Relaxed point defects in CaAu3Nb5Ta6O30 (R3)

Each is one defect in a periodic cell, named by the atoms that it adds and removes. Nearby atoms may have rearranged, and its site needn't be the most stable one. Unless it was free, the lattice is the bulk crystal's, which may come from another functional.

O in place of one Au atom (Au8Ca3Nb15O91Ta18, charge -1), loosely relaxed in r2SCAN:
135
Lattice="-9.377 -5.4138 0 0 -10.8276 0 -3.1257 1.8046 16.4841" pbc="T T T"
O -1.665 -10.861 0.022
Nb -3.95 -10.814 0.008
Nb -1.192 -8.836 -0.001
O -8.628 -6.83 0.045
Nb -7.415 -8.788 0.083
O -6.267 -3.611 0.263
O -9.404 -9.031 0.469
O -3.131 -9.027 0.525
O -4.327 -2.865 1.731
O -7.844 -12.768 1.89
O -4.688 -7.254 1.945
O -0.636 -5.853 1.891
O -6.785 -5.709 1.911
O -3.8 -11.257 1.977
O -0.873 -8.514 2.012
O -7.114 -8.426 1.99
O -1.668 -2.038 1.983
O -3.836 -3.879 2.688
Au -6.312 -12.65 3.226
Au -1.576 -9.995 3.23
Au -4.676 -9.921 3.224
Au -9.398 -7.24 3.202
Au -3.123 -7.224 3.215
Au -1.446 -4.582 3.248
Au -7.774 -4.489 3.184
Nb -9.356 -12.524 3.262
Au -7.762 -9.889 3.253
Nb -3.259 -2.019 3.278
Nb -6.091 -6.953 3.354
O -8.694 -14.043 4.47
O -8.461 -11.316 4.546
O -5.56 -8.578 4.465
O -7.79 -7.069 4.454
O -1.578 -7.136 4.528
O -4.756 -1.796 4.526
O -2.284 -0.637 4.469
O -5.298 -5.765 4.554
O -2.341 -3.329 4.596
O -6.238 -10.835 6.019
O -9.381 -5.426 6.019
O -3.11 -5.42 6.199
O -3.827 -7.909 6.443
O -7.115 -12.986 6.507
O -3.941 -10.502 6.466
O -9.959 -10.22 6.536
O -1.49 -9.103 6.468
O -7.671 -9 6.468
Ta -5.449 -9.045 6.491
O -10.107 -7.586 6.509
Ta -2.097 -7.183 6.493
Ta -8.147 -6.976 6.502
Ta -5.137 -5.395 6.529
O -7.132 -4.995 6.474
Ta -2.06 -3.654 6.54
Ta -8.624 -3.591 6.49
O -4.962 -3.548 6.549
Ta -1.971 -0.284 6.461
Ta -8.157 -11.038 6.575
Ta -5.11 -1.572 6.59
O -9.448 -12.592 6.667
O -6.161 -7.167 6.668
O -3.133 -1.914 6.67
O -7.922 -11.063 8.436
O -5.573 -9.233 8.378
O -8.282 -6.784 8.38
O -2.078 -6.811 8.363
O -4.842 -5.64 8.399
O -8.726 -3.791 8.38
O -2.456 -3.808 8.406
O -5.212 -1.351 8.444
O -1.744 -0.264 8.358
O -9.381 -12.619 10.079
O -6.248 -7.234 10.074
O -3.144 -1.802 10.083
Ta -2.009 -7.073 10.234
Ta -2.001 -0.142 10.24
O -10.971 -14.432 10.284
Ta -8.256 -10.946 10.321
O -10.146 -10.347 10.331
O -3.879 -10.329 10.327
O -7.856 -9.016 10.336
Ta -5.356 -9.039 10.27
O -10.144 -7.667 10.303
O -3.902 -7.671 10.317
Ta -8.24 -7.052 10.277
Ta -5.121 -5.576 10.282
O -7.044 -4.98 10.319
Ta -8.501 -3.61 10.266
Ta -2.226 -3.594 10.285
O -4.757 -3.624 10.365
O -7.03 -2.296 10.372
Ta -5.139 -1.697 10.355
O -6.255 -10.83 10.722
O -9.388 -5.409 10.668
O -3.121 -5.406 10.687
O -11.067 -12.412 12.24
O -11.455 -5.903 12.234
O -8.813 -3.367 12.246
O -8.382 -11.324 12.274
O -5.63 -8.769 12.252
O -7.895 -6.974 12.255
O -5.211 -5.934 12.259
O -2.491 -3.327 12.261
O -4.749 -1.529 12.278
Nb -9.449 -12.65 13.254
Nb -6.249 -7.246 13.3
Nb -3.051 -1.766 13.325
Ca -6.24 -10.807 13.406
Ca -9.379 -5.423 13.409
Ca -3.149 -5.415 13.372
O -10.4 -11.347 14.516
O -7.259 -5.918 14.527
O -10.012 -3.319 14.541
O -3.764 -3.34 14.502
O -7.738 -1.613 14.454
O -6.858 -8.702 14.565
O -4.664 -7.004 14.575
O -10.917 -6.938 14.579
O -4.132 -0.53 14.571
O -6.319 -10.863 15.997
O -3.085 -5.446 16.048
O -9.392 -5.362 16.073
Nb -7.384 -1.829 16.281
Nb -10.429 -10.907 16.406
O -8.671 -10.194 16.417
O -11.012 -8.964 16.424
Nb -7.385 -5.664 16.415
O -7.635 -3.676 16.369
Nb -10.377 -3.576 16.429
Nb -3.929 -3.611 16.375
O -11.858 -13.209 16.454
O -8.562 -7.577 16.477
O -5.415 -5.042 16.462
O -5.431 -2.238 16.474
Nb -4.337 -0.214 16.469

O in place of one Au atom (Au8Ca3Nb15O91Ta18, charge -3), loosely relaxed in r2SCAN:
135
Lattice="-9.377 -5.4138 0 0 -10.8276 0 -3.1257 1.8046 16.4841" pbc="T T T"
Nb -7.388 -8.797 0.038
O -8.618 -6.858 0.03
O -1.672 -10.864 0.057
Nb -3.927 -10.842 0.09
Nb -1.209 -2.036 0.073
O -6.273 -3.628 0.238
O -9.365 -9.06 0.468
O -3.119 -9.015 0.51
O -4.101 -3.027 1.621
O -0.639 -5.913 1.844
O -7.848 -12.801 1.867
O -4.684 -7.253 1.942
O -6.783 -5.72 1.899
O -3.857 -11.323 1.952
O -0.881 -8.589 2.014
O -7.116 -8.451 1.982
O -1.706 -2.118 1.97
Nb -9.438 -12.61 3.241
Au -6.317 -12.561 3.181
Au -1.635 -10.06 3.233
Au -7.768 -9.922 3.233
Au -4.658 -9.943 3.211
Au -9.444 -7.169 3.169
Au -3.131 -7.186 3.22
Au -1.359 -4.575 3.174
Au -7.74 -4.489 3.179
Nb -6.145 -7.032 3.318
Nb -3.457 -2.403 3.396
O -4.265 -3.883 3.884
O -8.697 -14.06 4.454
O -8.487 -11.357 4.511
O -5.572 -8.627 4.475
O -7.842 -7.075 4.453
O -1.596 -7.12 4.538
O -2.317 -0.668 4.495
O -4.85 -12.331 4.55
O -5.367 -5.965 4.611
O -1.972 -3.274 4.568
O -9.412 -5.411 6.014
O -6.267 -10.805 6.071
O -3.125 -5.365 6.179
O -3.854 -7.847 6.449
O -7.154 -4.992 6.44
Ta -2.026 -0.242 6.38
O -7.149 -12.972 6.489
Ta -8.178 -11.045 6.543
O -3.953 -10.441 6.498
O -9.977 -10.243 6.533
O -1.52 -9.073 6.461
O -7.703 -8.981 6.453
Ta -5.471 -9.017 6.496
Ta -2.119 -7.132 6.524
Ta -8.167 -6.963 6.487
Ta -5.15 -5.385 6.518
Ta -8.651 -3.593 6.489
Ta -2.03 -3.622 6.541
O -10.094 -7.571 6.604
O -5.032 -3.53 6.573
O -3.165 -1.924 6.583
Ta -5.141 -1.569 6.556
O -9.468 -12.598 6.663
O -6.191 -7.16 6.719
O -1.792 -0.267 8.331
O -7.952 -11.05 8.407
O -5.591 -9.222 8.388
O -2.092 -6.781 8.374
O -8.278 -6.743 8.382
O -4.864 -5.63 8.389
O -8.73 -3.8 8.37
O -2.463 -3.787 8.397
O -5.207 -1.335 8.431
O -9.38 -12.605 10.038
O -6.239 -7.239 10.08
O -3.159 -1.809 10.079
Ta -1.98 -0.177 10.192
O -10.934 -14.441 10.267
Ta -8.262 -10.924 10.301
O -10.153 -10.328 10.32
O -3.864 -10.34 10.316
O -7.897 -8.999 10.313
Ta -5.321 -9.045 10.266
O -3.875 -7.698 10.319
O -10.166 -7.627 10.273
Ta -1.995 -7.083 10.273
Ta -8.232 -7.04 10.253
Ta -5.138 -5.564 10.294
O -7.062 -4.982 10.317
Ta -8.523 -3.596 10.268
Ta -2.235 -3.591 10.293
O -7.038 -2.298 10.345
Ta -5.151 -1.685 10.327
O -4.778 -3.62 10.36
O -6.261 -10.82 10.675
O -9.387 -5.409 10.676
O -3.132 -5.407 10.669
O -11.033 -12.39 12.217
O -8.38 -11.312 12.231
O -5.638 -8.79 12.235
O -7.912 -6.987 12.248
O -11.467 -5.895 12.227
O -5.216 -5.944 12.245
O -8.805 -3.35 12.231
O -2.493 -3.317 12.236
O -4.766 -1.52 12.259
Nb -9.382 -12.633 13.311
Nb -6.292 -7.291 13.306
Ca -3.134 -5.422 13.318
Nb -3.078 -1.719 13.327
Ca -9.382 -5.414 13.378
Ca -6.238 -10.813 13.453
O -7.778 -1.577 14.44
O -10.424 -11.357 14.498
O -4.64 -7.038 14.539
O -7.257 -5.904 14.509
O -3.718 -3.374 14.46
O -10.026 -3.342 14.518
O -6.856 -8.677 14.553
O -10.875 -6.955 14.556
O -4.09 -0.552 14.573
O -6.276 -10.849 15.911
O -3.062 -5.472 16.039
O -9.382 -5.356 16.067
O -8.655 -10.211 16.347
Nb -3.883 -3.618 16.332
O -11.875 -13.246 16.436
Nb -10.405 -10.923 16.407
O -10.994 -8.981 16.4
Nb -4.324 -7.033 16.427
Nb -7.369 -5.636 16.402
O -5.383 -5.061 16.419
O -7.598 -3.681 16.372
Nb -10.377 -3.578 16.417
O -5.369 -2.252 16.37
Nb -7.333 -1.795 16.372
O -8.552 -7.582 16.478

Ca in place of one O atom (Au9Ca4Nb15O89Ta18, charge +2), loosely relaxed in r2SCAN:
135
Lattice="-9.377 -5.4138 0 0 -10.8276 0 -3.1257 1.8046 16.4841" pbc="T T T"
Nb -4.109 -10.775 -0.001
O -9.375 -8.981 0.447
O -3.111 -9.016 0.385
O -6.221 -3.571 0.493
O -7.16 -8.521 1.917
O -0.878 -8.488 1.908
O -4.709 -7.335 1.909
O -0.737 -5.817 1.943
O -1.531 -1.858 1.875
O -7.848 -12.704 1.954
O -3.763 -11.2 1.955
O -6.923 -5.829 1.982
O -3.972 -3.036 1.953
Au -6.245 -12.603 3.204
Au -7.84 -9.926 3.231
Au -4.687 -9.922 3.238
Au -1.543 -9.886 3.217
Nb -6.263 -7.355 3.215
Au -9.37 -7.167 3.192
Au -3.144 -7.209 3.207
Au -7.776 -4.487 3.25
Au -4.684 -4.477 3.194
Au -1.566 -4.498 3.248
Nb -2.966 -1.844 3.209
Nb -9.345 -12.644 3.265
O -4.65 -12.479 4.44
O -7.821 -7.101 4.504
O -1.585 -7.063 4.519
O -5.389 -5.907 4.458
O -2.272 -0.46 4.513
O -8.56 -13.997 4.597
O -8.462 -11.342 4.559
O -5.575 -8.665 4.561
O -2.414 -3.209 4.576
O -9.495 -5.484 6.012
O -6.272 -10.891 6.123
O -3.173 -5.322 6.133
Ta -5.131 -5.545 6.386
O -5.118 -3.522 6.393
Ta -5.004 -1.543 6.389
Ta -8.245 -10.945 6.539
O -10.146 -10.392 6.501
O -3.946 -10.395 6.488
O -7.733 -8.998 6.501
O -1.575 -9.026 6.49
O -10.065 -7.734 6.531
O -3.891 -7.687 6.477
Ta -8.207 -7 6.528
Ta -2.051 -7.01 6.509
O -7.189 -4.961 6.502
Ta -8.829 -3.697 6.483
Ta -2.104 -3.608 6.546
Ta -2.049 -0.159 6.536
Ta -5.442 -9.023 6.565
O -9.383 -12.638 6.688
O -6.223 -7.176 6.664
O -3.116 -1.843 6.682
O -5 -5.515 8.33
O -5.283 -1.538 8.321
O -7.927 -11.149 8.382
O -5.604 -9.229 8.412
O -8.309 -6.751 8.389
O -2.074 -6.77 8.377
O -2.531 -3.8 8.368
O -8.632 -3.717 8.391
Ca -6.342 -3.611 8.384
O -1.712 -0.246 8.374
O -6.238 -7.22 10.042
O -3.154 -1.812 10.022
O -9.405 -12.622 10.078
O -10.921 -14.45 10.314
Ta -8.246 -10.974 10.278
O -10.147 -10.351 10.267
O -3.909 -10.385 10.303
O -7.87 -9.022 10.301
Ta -5.356 -9.015 10.321
O -10.163 -7.656 10.292
O -3.885 -7.691 10.324
Ta -8.233 -7.076 10.291
Ta -2.003 -7.056 10.28
Ta -5.107 -5.606 10.338
O -7.067 -4.947 10.264
O -4.825 -3.609 10.256
Ta -2.205 -3.601 10.254
O -7.053 -2.263 10.275
Ta -5.11 -1.597 10.314
Ta -2 -0.178 10.302
Ta -8.627 -3.603 10.39
O -3.136 -5.401 10.627
O -6.255 -10.816 10.682
O -9.394 -5.43 10.711
O -11.028 -12.366 12.236
O -8.352 -11.336 12.221
O -5.659 -8.753 12.245
O -7.876 -6.965 12.231
O -11.501 -5.939 12.224
O -5.24 -5.902 12.244
O -2.556 -3.366 12.19
O -4.804 -1.601 12.238
O -8.749 -3.334 12.291
Nb -9.411 -12.583 13.341
Nb -3.153 -1.855 13.291
Ca -6.276 -10.794 13.395
Nb -6.273 -7.225 13.37
Ca -9.379 -5.406 13.412
Ca -3.163 -5.4 13.421
O -10.39 -11.292 14.518
O -10.883 -7.005 14.479
O -4.649 -6.957 14.528
O -7.283 -5.927 14.526
O -9.972 -3.268 14.546
O -3.724 -3.298 14.525
O -7.775 -1.5 14.539
O -4.135 -0.49 14.459
O -6.861 -8.712 14.566
O -9.326 -5.418 16.033
O -3.168 -5.412 16.037
O -6.235 -10.735 16.07
Nb -4.207 -0.153 16.341
Nb -10.55 -11.023 16.432
O -4.444 -9.022 16.389
O -8.694 -7.738 16.444
Nb -4.229 -7.135 16.436
Nb -10.565 -7.03 16.362
Nb -7.294 -5.502 16.427
O -11.635 -5.007 16.406
O -5.528 -4.811 16.399
O -5.453 -2.175 16.425
Nb -7.39 -1.567 16.423
O -11.611 -12.998 16.461
O -8.62 -10.404 16.47
O -11.023 -9.016 16.454
Nb -10.137 -3.584 16.468
Nb -3.96 -3.555 16.474
O -7.871 -3.546 16.452

Ca in place of one O atom (Au9Ca4Nb15O89Ta18, charge +4), loosely relaxed in r2SCAN:
135
Lattice="-9.377 -5.4138 0 0 -10.8276 0 -3.1257 1.8046 16.4841" pbc="T T T"
O -8.753 -15.042 0.01
Nb -7.352 -12.697 0.003
Nb -1.178 -2.077 0.017
O -8.625 -6.874 0.061
Nb -7.288 -5.409 0.152
O -6.292 -3.604 0.211
O -9.344 -9.098 0.429
O -3.142 -8.994 0.432
O -4.04 -3.094 1.751
O -7.822 -12.733 1.9
O -3.811 -11.285 1.898
O -0.905 -8.525 1.896
O -7.05 -8.435 1.907
O -4.693 -7.227 1.885
O -0.625 -5.837 1.916
O -6.897 -5.779 1.993
O -1.624 -1.968 1.951
Au -7.772 -9.887 3.114
Au -4.694 -4.474 3.102
Nb -9.515 -12.763 3.243
Au -6.263 -12.624 3.204
Au -4.654 -9.966 3.188
Au -1.584 -9.964 3.165
Au -9.387 -7.234 3.195
Au -3.131 -7.159 3.18
Au -1.549 -4.541 3.197
Nb -6.097 -7.342 3.348
Au -7.795 -4.485 3.259
Nb -3.231 -1.98 3.294
O -8.486 -11.306 4.377
O -7.765 -7.081 4.405
O -2.296 -0.572 4.407
O -8.675 -14.008 4.512
O -4.749 -12.544 4.549
O -1.595 -7.114 4.517
O -5.33 -5.876 4.462
O -2.445 -3.279 4.524
O -5.453 -8.706 4.56
O -9.369 -5.416 5.938
O -3.138 -5.435 6.128
O -6.249 -10.825 6.168
Ta -8.309 -10.825 6.284
O -8.119 -8.971 6.271
O -10.267 -10.432 6.441
O -3.725 -10.242 6.418
Ta -8.254 -7.013 6.444
O -6.949 -13.329 6.461
O -1.415 -9.012 6.502
O -10.254 -7.554 6.475
O -3.87 -7.595 6.544
O -7.075 -5.1 6.484
Ta -8.563 -3.652 6.53
Ta -1.922 -0.22 6.472
O -9.279 -12.582 6.634
Ta -5.184 -9.09 6.578
O -6.26 -7.351 6.62
Ta -1.902 -6.987 6.603
Ta -5.101 -5.702 6.563
O -4.597 -3.684 6.561
Ta -2.391 -3.606 6.619
Ta -5.235 -1.761 6.561
O -3.205 -1.779 6.677
O -7.998 -10.953 8.242
O -8.291 -6.826 8.345
O -5.521 -9.263 8.421
O -4.888 -5.676 8.433
O -8.732 -3.785 8.41
O -5.217 -1.375 8.423
O -1.752 -0.244 8.374
O -2.02 -6.792 8.464
O -2.296 -3.83 8.486
Ta -8.135 -11.021 10.027
O -9.436 -12.528 10.169
O -7.623 -9.017 10.228
O -6.172 -7.182 10.197
Ta -8.142 -6.954 10.219
O -3.112 -1.96 10.193
O -10.875 -14.499 10.307
O -3.981 -10.541 10.339
Ta -5.452 -9.073 10.317
O -10.09 -7.558 10.269
Ta -2.122 -7.223 10.342
Ta -5.147 -5.402 10.311
O -7.144 -5.012 10.32
Ta -8.612 -3.551 10.286
O -7.133 -2.127 10.253
Ta -5.11 -1.612 10.306
Ta -1.986 -0.278 10.256
Ta -11.331 -9.068 10.391
O -3.861 -7.892 10.368
O -5.002 -3.551 10.37
O -9.823 -10.195 10.654
O -3.102 -5.374 10.672
O -9.379 -5.4 10.764
O -6.328 -10.869 10.932
O -11.066 -12.421 12.276
O -5.535 -8.777 12.318
O -8.025 -7.176 12.3
O -11.487 -5.899 12.264
O -5.264 -5.854 12.259
O -8.789 -3.228 12.284
O -4.746 -1.662 12.32
O -11.592 -8.795 12.364
Nb -6.283 -7.233 13.195
Ca -9.391 -5.374 13.29
Nb -3.106 -1.785 13.292
Ca -3.182 -5.408 13.358
Nb -9.628 -12.845 13.536
Ca -5.964 -10.788 13.476
Ca -9.408 -8.921 14.047
O -7.871 -12.225 14.273
O -10.369 -11.129 14.421
O -7.041 -8.758 14.447
O -10.696 -7.03 14.483
O -4.69 -7.022 14.496
O -7.278 -5.925 14.469
O -10.246 -3.42 14.544
O -3.637 -3.343 14.548
O -3.964 -0.542 14.565
O -6.233 -10.858 15.88
O -3.085 -5.46 16.047
O -9.4 -5.3 16.083
O -7.646 -3.557 16.222
O -8.551 -10.347 16.311
O -10.749 -8.986 16.319
O -8.559 -7.586 16.336
Nb -4.339 -7.074 16.348
Nb -7.399 -5.582 16.331
Nb -7.429 -1.665 16.259
O -4.825 -9.06 16.425
Nb -10.526 -6.964 16.45
O -5.458 -4.989 16.405
Nb -4.03 -3.631 16.405
O -5.42 -2.191 16.363
Nb -7.033 -9.014 16.452

Ca in place of one O atom (Au9Ca4Nb15O89Ta18, charge +3, atomic moments summing to 0.7 μB), loosely relaxed in r2SCAN:
135
Lattice="-9.377 -5.4138 0 0 -10.8276 0 -3.1257 1.8046 16.4841" pbc="T T T"
Nb -4.111 -10.77 0.003
O -3.108 -9.01 0.39
O -9.371 -8.984 0.472
O -6.222 -3.571 0.491
O -7.148 -8.512 1.916
O -0.873 -8.484 1.915
O -4.705 -7.323 1.917
O -1.532 -1.856 1.887
O -7.842 -12.707 1.954
O -3.756 -11.199 1.963
O -6.924 -5.83 1.988
O -0.706 -5.808 1.978
O -3.979 -3.032 1.954
Au -6.244 -12.591 3.204
Au -7.835 -9.914 3.219
Au -4.684 -9.92 3.238
Au -1.548 -9.88 3.219
Nb -6.256 -7.353 3.211
Au -9.369 -7.167 3.196
Au -3.14 -7.205 3.214
Au -4.689 -4.47 3.197
Nb -2.968 -1.854 3.203
Nb -9.336 -12.668 3.256
Au -7.766 -4.485 3.257
Au -1.58 -4.498 3.259
O -4.648 -12.47 4.44
O -8.489 -11.315 4.54
O -7.815 -7.092 4.498
O -1.577 -7.076 4.521
O -5.388 -5.906 4.458
O -2.273 -0.459 4.51
O -8.543 -13.998 4.605
O -5.579 -8.665 4.557
O -2.432 -3.204 4.583
O -9.505 -5.493 6.008
O -6.284 -10.929 6.127
O -3.182 -5.318 6.134
Ta -5.136 -5.554 6.391
O -5.155 -3.503 6.386
Ta -4.979 -1.55 6.397
Ta -8.263 -10.912 6.523
O -10.159 -10.404 6.501
O -3.95 -10.393 6.481
O -7.737 -8.998 6.496
O -1.57 -9.022 6.496
O -10.053 -7.758 6.524
O -3.89 -7.689 6.474
Ta -8.208 -7 6.525
Ta -2.048 -7.007 6.508
O -7.197 -4.966 6.502
Ta -8.842 -3.713 6.488
Ta -2.105 -3.608 6.548
Ta -2.053 -0.148 6.53
Ta -5.44 -9.03 6.559
O -9.348 -12.642 6.657
O -6.223 -7.182 6.654
O -3.106 -1.837 6.687
O -5.003 -5.513 8.325
O -5.299 -1.546 8.314
O -7.952 -11.133 8.365
O -5.61 -9.233 8.402
O -8.31 -6.756 8.383
O -2.056 -6.774 8.369
O -2.537 -3.797 8.365
O -8.63 -3.714 8.387
Ca -6.343 -3.621 8.401
O -1.712 -0.245 8.366
O -6.239 -7.22 10.037
O -3.158 -1.811 10.013
O -9.405 -12.624 10.076
O -10.922 -14.45 10.309
Ta -8.247 -10.974 10.271
O -10.148 -10.351 10.267
O -3.911 -10.382 10.299
O -7.866 -9.02 10.301
Ta -5.362 -9.014 10.315
O -10.164 -7.659 10.29
O -3.89 -7.686 10.313
Ta -8.235 -7.074 10.288
Ta -2.003 -7.057 10.281
Ta -5.106 -5.611 10.346
O -7.071 -4.952 10.266
O -4.828 -3.613 10.259
Ta -2.204 -3.603 10.252
O -7.055 -2.261 10.274
Ta -5.112 -1.6 10.322
Ta -2.005 -0.177 10.294
Ta -8.631 -3.603 10.395
O -3.136 -5.402 10.621
O -6.258 -10.816 10.675
O -9.399 -5.431 10.706
O -11.029 -12.369 12.233
O -8.356 -11.336 12.219
O -5.66 -8.752 12.242
O -7.875 -6.962 12.234
O -11.501 -5.941 12.221
O -5.237 -5.908 12.248
O -2.563 -3.366 12.189
O -4.804 -1.6 12.24
O -8.752 -3.334 12.291
Nb -9.41 -12.579 13.335
Nb -3.142 -1.853 13.282
Ca -6.278 -10.793 13.392
Nb -6.279 -7.231 13.362
Ca -9.376 -5.405 13.415
Ca -3.163 -5.401 13.424
O -10.393 -11.292 14.517
O -10.884 -7.009 14.48
O -4.647 -6.962 14.536
O -7.266 -5.921 14.537
O -3.719 -3.29 14.541
O -7.774 -1.501 14.538
O -4.129 -0.488 14.461
O -6.858 -8.709 14.571
O -9.967 -3.266 14.551
O -9.319 -5.42 16.035
O -6.232 -10.731 16.078
O -3.172 -5.417 16.05
Nb -4.21 -0.174 16.334
Nb -10.549 -11.025 16.427
O -4.441 -9.033 16.402
O -8.699 -7.744 16.45
Nb -4.228 -7.155 16.424
Nb -10.565 -7.027 16.362
Nb -7.285 -5.491 16.427
O -11.632 -5.017 16.406
O -5.521 -4.79 16.43
O -5.44 -2.157 16.432
Nb -7.393 -1.56 16.418
O -11.613 -13.001 16.466
O -8.615 -10.407 16.469
O -11.031 -9.018 16.46
Nb -10.135 -3.588 16.464
Nb -3.949 -3.556 16.473
O -7.871 -3.544 16.458

Ca in place of one Ta atom (Au9Ca4Nb15O90Ta17, charge -3), loosely relaxed in r2SCAN:
135
Lattice="-9.377 -5.4138 0 0 -10.8276 0 -3.1257 1.8046 16.4841" pbc="T T T"
O -9.352 -9.012 0.417
O -3.113 -9.011 0.437
O -6.226 -3.606 0.409
O -7.836 -12.773 1.897
O -3.753 -11.22 1.946
O -0.869 -8.486 1.865
O -7.135 -8.369 1.858
O -4.734 -7.343 1.923
O -0.675 -5.858 1.893
O -6.87 -5.793 1.914
O -3.971 -3.034 1.892
O -1.57 -1.903 1.911
Au -7.817 -9.844 3.039
Au -6.251 -12.626 3.177
Au -4.696 -9.94 3.208
Au -1.548 -9.902 3.153
Au -9.391 -7.165 3.198
Au -3.15 -7.224 3.168
Au -7.77 -4.516 3.194
Au -4.659 -4.468 3.153
Au -1.549 -4.545 3.172
Nb -9.389 -12.792 3.322
Nb -6.269 -7.256 3.301
Nb -3.086 -1.867 3.278
O -8.557 -11.312 4.134
O -5.401 -5.877 4.404
O -8.593 -14.099 4.548
O -5.536 -8.615 4.502
O -1.605 -7.153 4.46
O -7.849 -7.065 4.509
O -2.355 -3.222 4.488
O -4.669 -1.735 4.456
O -2.26 -0.438 4.477
O -6.164 -10.858 5.911
O -3.22 -5.435 5.856
O -9.427 -5.327 6.202
Ca -8.311 -11.064 6.421
O -2.046 -9.001 6.376
O -6.956 -4.994 6.368
O -6.858 -13.19 6.519
O -10.461 -10.554 6.537
Ta -5.575 -9.061 6.547
O -7.633 -8.946 6.465
O -10.056 -7.892 6.47
O -4.046 -7.533 6.481
Ta -8.314 -7.103 6.538
Ta -2.066 -7.003 6.518
Ta -5.082 -5.634 6.519
Ta -2.37 -3.69 6.525
O -4.542 -3.603 6.481
Ta -5.034 -1.521 6.527
Ta -2.037 -0.006 6.512
O -9.542 -12.944 6.623
O -4.032 -10.452 6.617
Ta -8.292 -3.584 6.607
O -3.045 -1.76 6.616
O -6.288 -7.178 6.746
O -5.608 -9.236 8.439
O -8.339 -6.751 8.41
O -2.141 -6.845 8.422
O -4.832 -5.582 8.404
O -2.51 -3.796 8.42
O -5.17 -1.417 8.427
O -1.744 -0.184 8.401
O -8.579 -3.807 8.472
O -7.852 -11.151 8.555
O -6.26 -7.19 10.078
O -3.095 -1.8 10.125
O -9.401 -12.682 10.183
Ta -8.247 -10.969 10.255
O -3.968 -10.422 10.346
O -10.137 -10.334 10.306
Ta -5.438 -9.026 10.307
O -10.123 -7.693 10.328
Ta -8.258 -7.056 10.277
Ta -2.025 -7.116 10.293
Ta -5.071 -5.564 10.293
Ta -2.223 -3.623 10.282
Ta -5.078 -1.613 10.302
Ta -2.002 -0.123 10.28
O -11.153 -14.445 10.376
O -7.774 -8.994 10.367
O -3.965 -7.649 10.37
O -6.969 -4.95 10.401
Ta -8.365 -3.597 10.352
O -4.669 -3.606 10.367
O -6.958 -2.28 10.436
O -9.381 -5.372 10.682
O -3.099 -5.425 10.732
O -6.259 -10.835 10.815
O -11.08 -12.416 12.298
O -8.369 -11.308 12.349
O -5.638 -8.745 12.297
O -7.92 -6.952 12.268
O -11.46 -5.908 12.265
O -5.222 -5.887 12.285
O -8.753 -3.377 12.303
O -2.46 -3.366 12.273
O -4.766 -1.602 12.308
Nb -9.407 -12.605 13.263
Nb -6.272 -7.193 13.276
Nb -3.113 -1.831 13.271
Ca -6.26 -10.82 13.378
Ca -9.383 -5.385 13.41
Ca -3.115 -5.396 13.414
O -10.37 -11.354 14.543
O -10.859 -6.959 14.52
O -4.624 -6.981 14.504
O -7.267 -5.931 14.539
O -3.677 -3.296 14.547
O -7.737 -1.595 14.535
O -4.108 -0.493 14.516
O -6.852 -8.702 14.557
O -9.949 -3.305 14.564
O -6.241 -10.825 16.021
O -9.366 -5.392 16.024
O -3.102 -5.411 16.006
O -11.731 -13.087 16.422
Nb -10.476 -10.983 16.447
O -8.583 -10.35 16.437
O -10.899 -9.015 16.426
Nb -7.1 -9.006 16.446
O -4.683 -9.018 16.422
Nb -10.51 -7.067 16.392
Nb -4.281 -7.066 16.376
Nb -7.366 -5.578 16.436
O -5.451 -4.979 16.388
O -11.731 -4.945 16.43
Nb -10.271 -3.582 16.437
O -5.432 -2.235 16.422
Nb -7.386 -1.675 16.388
Nb -4.24 -0.179 16.392
O -8.582 -7.652 16.457
O -7.716 -3.614 16.46
Nb -3.978 -3.603 16.467
